Relaxed crystal structures

Y2Rh3Si2 (C2/m), relaxed in r2SCAN:
{"group": "C2/m", "cell": {"a": 10.26, "b": 4.053, "c": 6.14, "beta": 105.04}, "sites": [["Y", "4i", 0.3789, 0, 0.6964], ["Rh", "2a", 0, 0, 0], ["Rh", "4i", 0.3142, 0, 0.1606], ["Si", "4i", 0.0932, 0, 0.6813]]}

Y2Pt3Si2 (Pbam), relaxed in r2SCAN:
{"group": "Pbam", "cell": {"a": 6.682, "b": 8.872, "c": 4.173}, "sites": [["Y", "4g", 0.6121, 0.1702, 0], ["Pt", "2a", 0, 0, 0], ["Pt", "4h", 0.3025, 0.0918, 0.5], ["Si", "4h", 0.9268, 0.1415, 0.5]]}

Y2Pt3Be2 (Pbam), relaxed in r2SCAN:
{"group": "Pbam", "cell": {"a": 6.727, "b": 8.446, "c": 4.094}, "sites": [["Y", "4g", 0.6259, 0.1693, 0], ["Pt", "2a", 0, 0, 0], ["Pt", "4h", 0.2953, 0.1029, 0.5], ["Be", "4h", 0.943, 0.1324, 0.5]]}

Y2Pt3Al2 (Pbam), relaxed in r2SCAN:
{"group": "Pbam", "cell": {"a": 6.7, "b": 8.943, "c": 4.36}, "sites": [["Y", "4g", 0.6112, 0.1662, 0], ["Pt", "2a", 0, 0, 0], ["Pt", "4h", 0.3125, 0.0913, 0.5], ["Al", "4h", 0.9341, 0.1411, 0.5]]}

Y2Rh3Si2 (Pbam), relaxed in r2SCAN:
{"group": "Pbam", "cell": {"a": 6.692, "b": 8.524, "c": 4.257}, "sites": [["Y", "4g", 0.6228, 0.1681, 0], ["Rh", "2a", 0, 0, 0], ["Rh", "4h", 0.2895, 0.0944, 0.5], ["Si", "4h", 0.9304, 0.1414, 0.5]]}

Y2Pd3Si2 (Pbam), relaxed in r2SCAN:
{"group": "Pbam", "cell": {"a": 6.742, "b": 8.95, "c": 4.158}, "sites": [["Y", "4g", 0.6128, 0.1724, 0], ["Pd", "2a", 0, 0, 0], ["Pd", "4h", 0.3016, 0.0891, 0.5], ["Si", "4h", 0.926, 0.1378, 0.5]]}
